Relaxed structures from a DFT study of P substituting for Al at the Σ3 (112)[1-10] symmetric tilt grain boundary in L12 Al3Sc

They can include metastable forms and reference structures, such as a clean host or a free molecule. Learned potentials proposed many of the starting structures, and made any amorphous part.

A periodic cell (Al179PSc60), relaxed in r2SCAN with the first 40 atoms held:
240
Lattice="11.5587 7.0782 0 -11.5587 7.0782 0 0 0 25.6101" pbc="T T T"
Sc 0 2.244 0.125
Sc 0 9.322 0.125
Al -7.167 4.613 0.354
Al -4.392 4.613 0.354
Al 4.392 4.613 0.354
Al 7.167 4.613 0.354
Al -1.486 4.699 0.416
Al 1.485 4.699 0.416
Al -1.486 11.777 0.416
Al 1.485 11.777 0.416
Sc -2.957 2.21 0.86
Sc 2.957 2.21 0.86
Al -5.78 9.195 0.866
Al 5.779 9.195 0.866
Sc -2.957 9.288 0.86
Sc 2.957 9.288 0.86
Al -10.169 7.025 1.826
Al -1.39 7.025 1.826
Al 1.39 7.025 1.826
Al 10.169 7.025 1.826
Al -7.186 6.944 1.862
Al -4.374 6.944 1.862
Al 4.373 6.943 1.862
Al 7.185 6.943 1.862
Al -5.78 4.835 23.697
Sc -2.883 4.805 23.654
Sc 2.883 4.805 23.654
Al 5.779 4.835 23.697
Sc -2.883 11.883 23.654
Sc 2.883 11.883 23.654
Al 0 4.733 23.753
Al 0 11.811 23.753
Al -9.997 7.127 24.718
Al -1.562 7.127 24.718
Al 1.562 7.127 24.718
Al 9.997 7.127 24.718
Al -7.208 7.172 24.718
Al -4.351 7.172 24.718
Al 4.351 7.172 24.718
Al 7.208 7.172 24.718
Al -2.901 4.576 2.746
Al 2.901 4.574 2.743
Al -2.899 11.653 2.743
Al 2.902 11.652 2.747
Sc -5.779 4.567 2.783
Sc 0 4.619 2.779
Sc 5.78 4.565 2.779
Sc 0.002 11.697 2.779
Al -1.424 2.223 3.409
Al 1.42 2.222 3.405
Al -1.42 9.3 3.404
Al 1.425 9.303 3.41
Al -7.223 9.28 3.467
Al -4.334 9.281 3.468
Al 4.338 9.282 3.471
Al 7.222 9.283 3.472
Sc -8.673 6.968 4.359
Al -5.779 6.962 4.36
Sc -2.883 6.97 4.36
Al 0 6.986 4.351
Sc 2.883 6.972 4.358
Al 5.78 6.968 4.355
Sc 8.677 6.973 4.359
Al 0.002 14.064 4.351
Al -7.22 4.622 5.239
Al -4.335 4.622 5.238
Al -1.441 4.627 5.225
Al 1.444 4.624 5.219
Al 4.336 4.62 5.224
Al 7.227 4.62 5.223
Al -1.441 11.703 5.219
Al 1.445 11.704 5.224
Al -2.88 2.261 5.991
Sc 0.002 2.261 5.976
Al 2.879 2.259 5.978
Sc -5.778 9.32 5.988
Al -2.877 9.336 5.979
Sc -0.002 9.339 5.977
Al 2.882 9.341 5.992
Sc 5.781 9.327 6.005
Al -10.109 6.974 6.875
Al -7.215 6.955 6.875
Al -4.341 6.956 6.876
Al -1.446 6.975 6.875
Al 1.434 6.97 6.867
Al 4.327 6.965 6.855
Al 7.234 6.965 6.854
Al 10.127 6.972 6.867
Al 0.003 4.615 7.75
Al 5.781 4.609 7.748
Al -5.777 4.637 7.793
Sc -2.885 4.613 7.763
Sc 2.892 4.619 7.753
Sc -2.889 11.698 7.752
Al 0 11.692 7.751
Sc 2.889 11.691 7.762
Al -7.244 9.328 8.401
Al -4.313 9.329 8.405
Al -1.42 2.242 8.482
Al 1.443 2.248 8.493
Al -1.441 9.325 8.494
Al 1.424 9.321 8.483
Al 4.332 9.317 8.476
Al 7.23 9.318 8.478
Sc 5.781 6.97 9.325
Al -8.645 6.947 9.387
Al -2.911 6.948 9.39
Sc -0.001 6.967 9.408
Al 2.896 6.966 9.368
Al 8.666 6.966 9.368
Sc -5.779 7.091 9.448
Sc 0.004 14.045 9.408
Al -7.195 4.652 10.45
Al -1.482 4.68 10.372
Al 1.533 4.673 10.39
Al 4.389 4.679 10.403
Al 7.174 4.678 10.404
Al -1.527 11.75 10.386
Al 1.486 11.758 10.371
Al -4.358 4.651 10.45
Sc 3.013 2.246 10.837
Sc -3.008 9.325 10.838
Sc -2.875 2.263 10.851
Al 0.039 2.333 10.947
Sc 2.88 9.342 10.852
Al 5.781 9.331 10.896
Al -0.036 9.41 10.947
P -5.775 9.524 10.871
Al -9.984 7.011 11.912
Al -1.57 7.01 11.912
Al 1.56 7.015 11.915
Al 4.359 6.964 11.906
Al 7.204 6.963 11.904
Al 10.001 7.012 11.914
Al -7.195 6.885 11.986
Al -4.36 6.885 11.984
Sc 0.011 4.812 12.924
Sc -0.005 11.89 12.923
Al -1.466 2.357 13.212
Al 1.524 2.361 13.198
Al -1.518 9.44 13.198
Al 1.471 9.435 13.214
Al -7.124 9.503 13.154
Al -4.431 9.505 13.153
Al 4.389 9.517 13.16
Al 7.174 9.517 13.16
Sc -2.946 4.834 13.68
Sc 2.967 4.839 13.658
Al -5.777 4.931 13.716
Al 5.781 4.943 13.667
Sc -2.963 11.918 13.659
Sc 2.949 11.911 13.68
Al -10.167 7.113 14.622
Al -1.386 7.114 14.622
Al 1.392 7.113 14.627
Al 10.171 7.115 14.626
Al -7.188 7.187 14.679
Al -4.366 7.188 14.678
Al 4.371 7.196 14.659
Al 7.19 7.195 14.659
Al -2.892 2.489 15.546
Al 2.908 2.494 15.55
Al -2.906 9.574 15.549
Al 2.894 9.566 15.548
Sc 0.011 2.451 15.57
Sc -0.009 9.53 15.571
Sc -5.778 9.579 15.583
Sc 5.781 9.582 15.578
Al -1.416 4.843 16.218
Al 1.429 4.846 16.214
Al -1.426 11.924 16.215
Al 1.419 11.922 16.218
Al -7.228 4.857 16.29
Al -4.329 4.859 16.288
Al 4.337 4.86 16.275
Al 7.225 4.861 16.274
Al 0 0.086 17.153
Sc -8.676 7.179 17.165
Al -5.778 7.183 17.167
Sc -2.88 7.181 17.163
Al 0.002 7.164 17.152
Sc 2.885 7.178 17.16
Al 5.78 7.184 17.155
Sc 8.675 7.18 17.158
Al -1.441 2.449 18.021
Al 1.445 2.449 18.022
Al -7.226 9.535 18.034
Al -4.333 9.535 18.035
Al -1.446 9.529 18.021
Al 1.441 9.526 18.023
Al 4.331 9.537 18.028
Al 7.228 9.537 18.03
Sc -5.779 4.834 18.811
Al -2.879 4.818 18.795
Sc 0.002 4.814 18.781
Al 2.882 4.818 18.791
Sc 5.78 4.834 18.802
Al -2.881 11.896 18.791
Sc 0 11.892 18.782
Al 2.88 11.897 18.795
Al -10.121 7.185 19.674
Al -7.232 7.197 19.667
Al -4.326 7.198 19.667
Al -1.437 7.186 19.673
Al 1.439 7.184 19.672
Al 4.326 7.197 19.663
Al 7.233 7.197 19.662
Al 10.12 7.186 19.671
Sc -2.893 2.466 20.567
Al 0 2.456 20.551
Sc 2.892 2.465 20.568
Sc -2.893 9.544 20.568
Al -0.001 9.534 20.551
Sc 2.892 9.544 20.567
Al -5.779 9.56 20.554
Al 5.779 9.561 20.554
Al -1.431 4.831 21.284
Al 1.433 4.832 21.283
Al -7.229 4.854 21.28
Al -4.328 4.855 21.278
Al 4.33 4.854 21.277
Al 7.23 4.855 21.276
Al -1.433 11.909 21.284
Al 1.431 11.909 21.284
Sc -5.779 7.206 22.142
Sc 5.78 7.205 22.138
Sc 0 0.096 22.21
Al -8.656 7.202 22.191
Al -2.903 7.202 22.19
Sc 0 7.175 22.21
Al 2.903 7.2 22.189
Al 8.656 7.201 22.188
Al -1.495 2.382 23.178
Al 1.493 2.382 23.178
Al -1.495 9.461 23.178
Al 1.494 9.46 23.179
Al -7.201 9.494 23.29
Al -4.361 9.496 23.288
Al 4.358 9.493 23.284
Al 7.199 9.494 23.285

A periodic cell (Al179PSc60), relaxed in r2SCAN with the first 40 atoms held:
240
Lattice="11.5587 7.0782 0 -11.5587 7.0782 0 0 0 25.6101" pbc="T T T"
Sc 0 2.244 0.125
Sc 0 9.322 0.125
Al -7.167 4.613 0.354
Al -4.392 4.613 0.354
Al 4.392 4.613 0.354
Al 7.167 4.613 0.354
Al -1.486 4.699 0.416
Al 1.485 4.699 0.416
Al -1.486 11.777 0.416
Al 1.485 11.777 0.416
Sc -2.957 2.21 0.86
Sc 2.957 2.21 0.86
Al -5.78 9.195 0.866
Al 5.779 9.195 0.866
Sc -2.957 9.288 0.86
Sc 2.957 9.288 0.86
Al -10.169 7.025 1.826
Al -1.39 7.025 1.826
Al 1.39 7.025 1.826
Al 10.169 7.025 1.826
Al -7.186 6.944 1.862
Al -4.374 6.944 1.862
Al 4.373 6.943 1.862
Al 7.185 6.943 1.862
Al -5.78 4.835 23.697
Sc -2.883 4.805 23.654
Sc 2.883 4.805 23.654
Al 5.779 4.835 23.697
Sc -2.883 11.883 23.654
Sc 2.883 11.883 23.654
Al 0 4.733 23.753
Al 0 11.811 23.753
Al -9.997 7.127 24.718
Al -1.562 7.127 24.718
Al 1.562 7.127 24.718
Al 9.997 7.127 24.718
Al -7.208 7.172 24.718
Al -4.351 7.172 24.718
Al 4.351 7.172 24.718
Al 7.208 7.172 24.718
Al -2.899 4.571 2.745
Al 2.901 4.572 2.741
Al -2.898 11.648 2.741
Al 2.904 11.648 2.744
Sc -5.777 4.561 2.778
Sc 0.002 4.618 2.779
Sc 5.781 4.561 2.774
Sc 0.002 11.694 2.78
Al -1.42 2.221 3.408
Al 1.425 2.222 3.409
Al -1.419 9.296 3.409
Al 1.426 9.3 3.414
Al -7.223 9.278 3.465
Al -4.332 9.278 3.468
Al 4.337 9.277 3.471
Al 7.227 9.278 3.473
Sc -8.67 6.963 4.357
Al -5.776 6.956 4.353
Sc -2.88 6.964 4.358
Al 0.003 6.983 4.353
Sc 2.885 6.966 4.358
Al 5.782 6.96 4.353
Sc 8.681 6.965 4.351
Al 0.006 14.062 4.35
Al -7.219 4.608 5.232
Al -4.326 4.606 5.228
Al -1.442 4.623 5.227
Al 1.446 4.624 5.222
Al 4.325 4.607 5.211
Al 7.235 4.606 5.214
Al -1.444 11.699 5.227
Al 1.452 11.697 5.222
Al -2.876 2.252 5.991
Sc 0.005 2.261 5.975
Al 2.884 2.253 5.986
Sc -5.781 9.309 5.986
Al -2.876 9.33 5.979
Sc 0.004 9.335 5.979
Al 2.887 9.329 5.991
Sc 5.784 9.312 5.998
Al 7.24 6.955 6.839
Al -4.327 6.941 6.854
Al 4.335 6.949 6.86
Al -10.11 6.966 6.865
Al -7.227 6.95 6.861
Al -1.442 6.974 6.877
Al 1.443 6.967 6.872
Al 10.136 6.97 6.853
Al 5.766 4.57 7.679
Al 0.015 11.701 7.732
Al -5.771 4.585 7.758
Sc -2.892 4.616 7.777
Al 0.002 4.624 7.751
Sc 2.901 4.608 7.766
Sc -2.916 11.691 7.78
Sc 2.908 11.682 7.765
Al -4.336 9.251 8.414
Al -1.428 2.248 8.476
Al 1.437 2.25 8.476
Al -7.222 9.304 8.475
Al -1.434 9.334 8.483
Al 1.433 9.325 8.485
Al 4.344 9.275 8.477
Al 7.228 9.291 8.47
Sc 5.833 6.861 9.332
Sc -5.776 6.952 9.34
Al 8.712 6.988 9.327
Al 2.922 6.945 9.389
Al -8.644 6.951 9.385
Al -2.905 6.988 9.412
Sc -0.001 6.984 9.408
Sc 0.025 14.069 9.393
P 7.15 4.65 10.15
Al -1.371 11.798 10.302
Al -1.513 4.703 10.393
Al 1.474 4.691 10.367
Al 1.517 11.771 10.372
Al -7.182 4.648 10.496
Al 4.349 4.648 10.494
Al -4.356 4.657 10.514
Sc -2.892 2.239 10.847
Sc -2.963 9.533 10.821
Sc 2.881 2.278 10.851
Al -5.798 9.332 10.904
Sc 2.89 9.341 10.85
Al 5.788 9.27 10.894
Al -0.007 2.345 10.951
Al -0.017 9.421 10.955
Al 7.215 6.83 11.889
Al -9.991 7.028 11.916
Al -7.202 6.994 11.919
Al -4.354 7.003 11.914
Al 1.577 7.025 11.913
Al 4.367 6.964 11.918
Al 9.979 6.999 11.922
Al -1.589 7.072 11.905
Sc -0.007 4.842 12.927
Sc -0.008 11.899 12.906
Al -1.488 2.367 13.217
Al 1.48 2.378 13.224
Al -4.407 9.533 13.195
Al -1.519 9.473 13.212
Al 1.482 9.452 13.218
Al 4.397 9.529 13.155
Al 7.169 9.513 13.156
Al -7.169 9.555 13.168
Al -5.776 4.947 13.658
Sc -2.963 4.866 13.652
Sc 2.95 4.866 13.674
Al 5.782 4.952 13.706
Sc -2.95 11.938 13.749
Sc 2.958 11.939 13.65
Al -10.171 7.125 14.63
Al -1.398 7.138 14.622
Al 1.383 7.131 14.632
Al 10.175 7.129 14.642
Al -7.188 7.206 14.668
Al -4.376 7.209 14.665
Al 4.37 7.208 14.676
Al 7.187 7.207 14.674
Al -2.901 2.507 15.55
Al 2.898 9.582 15.547
Sc -0.004 2.46 15.585
Al 2.893 2.504 15.557
Sc -0.008 9.544 15.578
Sc -5.791 9.587 15.604
Al -2.907 9.573 15.566
Sc 5.782 9.586 15.583
Al -1.426 4.859 16.208
Al 1.416 4.859 16.218
Al -1.423 11.931 16.245
Al 1.425 11.933 16.218
Al -7.225 4.871 16.272
Al -4.335 4.872 16.274
Al 4.324 4.872 16.296
Al 7.214 4.872 16.302
Al 0.001 0.095 17.162
Sc -8.675 7.187 17.166
Al -5.781 7.191 17.165
Sc -2.887 7.187 17.167
Al -0.005 7.177 17.156
Sc 2.879 7.19 17.165
Al 5.777 7.196 17.169
Sc 8.675 7.189 17.167
Al -1.447 2.458 18.029
Al 1.44 2.455 18.032
Al -7.232 9.542 18.043
Al -4.337 9.542 18.045
Al -1.444 9.533 18.033
Al 1.442 9.536 18.026
Al 4.331 9.545 18.033
Al 7.223 9.545 18.036
Sc -5.781 4.841 18.804
Al -2.884 4.824 18.794
Sc -0.004 4.823 18.782
Al 2.876 4.826 18.797
Sc 5.774 4.841 18.814
Al -2.882 11.902 18.804
Sc 0.002 11.898 18.789
Al 2.881 11.903 18.794
Al -10.12 7.19 19.678
Al -7.233 7.202 19.669
Al -4.329 7.202 19.67
Al -1.441 7.191 19.677
Al 1.436 7.191 19.676
Al 4.324 7.205 19.668
Al 7.23 7.205 19.668
Al 10.119 7.192 19.678
Sc -2.895 2.471 20.572
Al -0.002 2.462 20.557
Sc 2.89 2.47 20.574
Sc -2.895 9.547 20.576
Al -0.002 9.54 20.557
Sc 2.892 9.549 20.57
Al -5.781 9.565 20.562
Al 5.777 9.568 20.558
Al -1.434 4.836 21.285
Al 1.429 4.837 21.285
Al -7.229 4.859 21.279
Al -4.33 4.861 21.277
Al 4.327 4.861 21.28
Al 7.229 4.86 21.28
Al -1.433 11.913 21.287
Al 1.431 11.914 21.286
Sc -5.779 7.208 22.144
Sc 5.778 7.208 22.142
Sc -0.001 0.099 22.213
Al -8.657 7.203 22.192
Al -2.904 7.203 22.191
Sc -0.001 7.177 22.212
Al 2.902 7.205 22.192
Al 8.655 7.204 22.192
Al -1.496 2.384 23.181
Al 1.492 2.384 23.182
Al -1.495 9.462 23.182
Al 1.494 9.462 23.182
Al -7.202 9.494 23.295
Al -4.361 9.496 23.293
Al 4.358 9.495 23.29
Al 7.198 9.496 23.289

A slab (Al179PSc60, net moment 0.8 μB), relaxed in r2SCAN with the first 40 atoms held:
240
Lattice="11.5587 7.0782 0 -11.5587 7.0782 0 0 0 37.88" pbc="T T F"
Sc -2.837 4.815 17.928
Sc 2.929 4.818 17.918
Sc -2.837 11.892 17.928
Sc 2.929 11.896 17.918
Al -5.735 4.847 17.97
Al 0.047 4.75 18.023
Al 5.824 4.847 17.97
Al 0.047 11.828 18.023
Al -9.948 7.14 18.99
Al -1.516 7.138 18.99
Al 1.611 7.14 18.99
Al 10.043 7.139 18.99
Al -7.164 7.185 18.992
Al -4.304 7.18 18.992
Al 4.395 7.185 18.992
Al 7.255 7.18 18.992
Sc 0.047 2.251 20.009
Sc 0.047 9.329 20.009
Al -7.126 4.617 20.231
Al -4.346 4.615 20.234
Al 4.433 4.617 20.231
Al 7.213 4.615 20.234
Al -1.445 4.704 20.295
Al 1.534 4.707 20.292
Al -1.445 11.782 20.295
Al 1.534 11.785 20.292
Sc -2.911 2.212 20.728
Sc 2.998 2.212 20.741
Al -5.736 9.197 20.747
Al 5.823 9.198 20.747
Sc -2.911 9.29 20.728
Sc 2.998 9.29 20.741
Al -7.139 6.947 21.748
Al 4.42 6.946 21.748
Al -10.132 7.026 21.709
Al -1.352 7.026 21.714
Al 1.427 7.026 21.709
Al 10.207 7.026 21.714
Al -4.331 6.947 21.751
Al 7.228 6.947 21.751
Al -2.56 7.114 6.483
Al 8.999 7.115 6.482
Al 0.109 0.627 6.585
Al 0.108 7.708 6.585
Al -5.495 7.108 6.699
Al 6.066 7.107 6.699
Al 1.717 2.564 7.125
Al 1.719 9.641 7.125
Al -1.656 2.514 7.182
Al -7.132 9.4 7.236
Al 4.428 9.4 7.236
Al -1.658 9.591 7.182
Al -4.277 9.435 7.282
Al 7.282 9.435 7.282
Sc -0.049 4.976 7.474
Sc -0.048 12.053 7.474
Al -5.76 4.739 7.983
Al 5.798 4.738 7.983
Sc 3.022 4.819 8.019
Sc 3.022 11.897 8.019
Sc -2.983 4.816 8.106
Sc -2.984 11.895 8.106
Al -10.012 7.201 8.794
Al 1.547 7.201 8.794
Al -7.165 7.205 8.935
Al -1.416 7.204 8.917
Al 4.394 7.205 8.935
Al 10.143 7.203 8.917
Al -4.236 7.224 9.043
Al 7.322 7.225 9.043
Sc 0.058 2.498 9.682
Al 2.951 2.455 9.707
Al 2.951 9.533 9.707
Sc 0.058 9.576 9.682
Al -2.844 2.459 9.78
Sc -5.725 9.545 9.846
Al -2.844 9.538 9.78
Sc 5.834 9.546 9.846
Al -1.357 4.869 10.49
Al 1.458 4.877 10.46
Al -1.357 11.948 10.49
Al 1.459 11.955 10.46
Al -7.194 4.842 10.57
Al -4.292 4.839 10.613
Al 4.365 4.842 10.57
Al 7.267 4.839 10.613
Al 0.063 0.139 11.379
Sc -8.628 7.207 11.429
Al 0.063 7.217 11.379
Sc 2.93 7.207 11.429
Al -5.739 7.195 11.454
Sc -2.831 7.193 11.476
Al 5.819 7.195 11.454
Sc 8.728 7.193 11.476
Al 1.485 2.496 12.232
Al 1.485 9.574 12.232
Al -1.378 2.487 12.253
Al -7.184 9.548 12.297
Al -4.282 9.548 12.312
Al 4.375 9.548 12.297
Al 7.276 9.548 12.312
Al -1.378 9.565 12.254
Sc -5.737 4.84 13.09
Al -2.826 4.826 13.088
Al 2.92 4.835 13.066
Sc 5.822 4.84 13.09
Sc 0.051 4.854 13.052
Al -2.826 11.904 13.088
Sc 0.051 11.933 13.052
Al 2.92 11.913 13.066
Al -10.071 7.218 13.929
Al -7.194 7.213 13.937
Al -1.384 7.216 13.943
Al 1.488 7.218 13.929
Al 4.365 7.213 13.938
Al 10.174 7.215 13.943
Al -4.278 7.213 13.951
Al 7.28 7.213 13.951
Sc -2.842 2.479 14.847
Al 0.048 2.481 14.798
Sc 2.936 2.484 14.834
Al -5.735 9.572 14.82
Sc -2.842 9.557 14.847
Al 0.047 9.559 14.799
Sc 2.936 9.562 14.835
Al 5.824 9.572 14.82
Al -7.185 4.87 15.548
Al 1.477 4.853 15.547
Al 4.373 4.87 15.547
Al 1.477 11.931 15.547
Al -1.383 4.849 15.555
Al -4.282 4.866 15.556
Al 7.277 4.866 15.556
Al -1.383 11.927 15.555
Sc -5.734 7.218 16.415
Sc 5.824 7.218 16.415
Sc 0.047 0.118 16.475
Al -8.611 7.219 16.455
Al -2.856 7.215 16.464
Sc 0.047 7.195 16.475
Al 2.948 7.218 16.454
Al 8.702 7.215 16.465
Al -1.448 2.396 17.454
Al 1.544 2.396 17.452
Al -1.448 9.473 17.455
Al 1.544 9.474 17.451
Al -7.155 9.507 17.561
Al -4.309 9.504 17.574
Al 4.402 9.506 17.562
Al 7.25 9.504 17.572
Al -2.859 4.571 22.622
Sc 0.044 4.612 22.643
Al 2.944 4.578 22.622
Al -2.856 11.655 22.625
Al 2.944 11.651 22.625
Sc -5.74 4.563 22.658
Sc 5.822 4.563 22.654
Sc 0.046 11.697 22.657
Al -1.382 2.22 23.29
Al 1.467 2.22 23.29
Al -4.291 9.283 23.349
Al -1.381 9.301 23.285
Al 1.465 9.298 23.29
Al -7.179 9.285 23.354
Al 4.385 9.279 23.358
Al 7.263 9.275 23.351
Sc -8.63 6.972 24.238
Al -5.733 6.967 24.23
Sc -2.849 6.971 24.249
Al 0.04 6.983 24.22
Al 5.827 6.963 24.244
Al 0.041 14.062 24.228
Sc 2.929 6.977 24.257
Sc 8.723 6.969 24.262
Al -7.175 4.611 25.116
Al -4.295 4.606 25.097
Al -1.4 4.605 25.076
Al 1.488 4.61 25.086
Al 4.38 4.612 25.105
Al 7.266 4.611 25.104
Al -1.399 11.69 25.099
Al 1.489 11.693 25.106
Al -2.839 2.235 25.889
Sc 0.04 2.248 25.857
Al 2.933 2.243 25.908
Sc -5.733 9.322 25.873
Al -2.849 9.32 25.885
Sc 0.035 9.325 25.856
Al 2.931 9.341 25.902
Sc 5.83 9.311 25.897
Al -10.112 6.967 26.743
Al -7.14 6.963 26.729
Al -1.414 6.967 26.743
Al -4.302 6.963 26.786
Al 1.492 6.99 26.763
Al 4.396 6.965 26.766
Al 7.289 6.965 26.787
Al 10.169 6.956 26.805
Sc -2.838 4.569 27.524
Al -5.714 4.589 27.647
Al 0.034 4.57 27.627
Sc 2.914 4.635 27.579
Al 5.824 4.598 27.641
Sc -2.847 11.64 27.564
Sc 2.94 11.707 27.623
Al 0.035 11.663 27.657
Al -1.374 2.225 28.444
Al 1.457 2.282 28.43
Al -4.332 9.32 28.444
Al -1.388 9.304 28.437
Al 1.477 9.34 28.404
Al -7.156 9.387 28.438
Al 4.393 9.315 28.456
Al 7.27 9.316 28.451
Al -8.617 7.126 28.976
Sc 0.007 6.931 29.215
Al -2.887 6.871 29.3
Al 2.969 6.935 29.307
Al 8.739 6.87 29.33
Sc 5.848 6.973 29.301
Sc -5.785 6.985 29.373
Sc 0.113 14.043 29.435
Al -1.432 4.56 30.129
Al -7.011 4.497 30.154
Al -4.244 4.559 30.169
Al 4.371 4.596 30.191
Al 7.263 4.586 30.192
Al 1.321 11.523 30.206
Al -1.448 11.644 30.223
Al 1.496 4.646 30.284
Sc -2.805 2.131 30.909
Sc 2.929 2.13 30.909
Al 0.056 2.461 30.932
Sc -2.888 9.214 30.89
Al 0.04 9.275 30.897
Al 5.908 9.419 30.922
Al -5.749 9.51 30.925
Sc 2.994 9.261 30.955
P 1.502 7.206 31.335
Al -8.644 6.175 31.361
